Relaxed surfaces of Ta2Nb2Ru (I4/mmm)

Miller indices refer to the conventional cell with roughly a = 3.2 Å, c = 16.5 Å. A slab's termination, or an adsorbate's site, needn't be the most stable one. Unless it was free, the lattice is the bulk crystal's, which may come from another functional.

A (110) slab with O added as an adsorbate (Nb16ORu8Ta16), relaxed in RPBE with the first 20 atoms held:
41
Lattice="2.2977 8.2722 0 -9.1907 0 0 0 0 21.793" pbc="T T F"
Nb -4.595 3.335 6.163
Nb 0 3.335 6.163
Nb -6.893 4.937 6.163
Nb -2.298 4.937 6.163
Ta -6.893 1.556 6.303
Ta -2.298 1.556 6.303
Ta -4.595 6.716 6.303
Ta 0 6.716 6.303
Ru -4.595 0 6.436
Ru 0 0 6.436
Ru -6.893 0 8.524
Ru -2.298 0 8.524
Ta -4.595 1.619 8.486
Ta 0 1.619 8.486
Nb -6.893 3.324 8.469
Nb -2.298 3.324 8.469
Nb -4.595 4.949 8.469
Nb 0 4.949 8.469
Ta -6.893 6.653 8.486
Ta -2.298 6.653 8.486
Ru -6.89 8.244 10.746
Ta -6.901 1.616 10.813
Ta -2.29 1.616 10.818
Nb -4.595 3.315 10.833
Nb -0.002 3.316 10.812
Nb -6.89 4.941 10.832
Nb -2.297 4.949 10.829
Ta -4.593 6.644 10.806
Ta 0.001 6.667 10.789
Ru -2.299 8.269 10.77
Ru -6.891 0.025 12.847
Ru -0.003 8.256 12.855
Ta -4.586 1.574 12.999
Ta -6.87 6.692 12.975
Ta -2.318 6.691 12.995
Ta -0.007 1.538 13.061
Nb -2.308 3.349 13.143
Nb -6.874 3.336 13.154
Nb -4.592 4.908 13.16
Nb -0.002 4.969 13.153
O 0.021 3.128 14.225
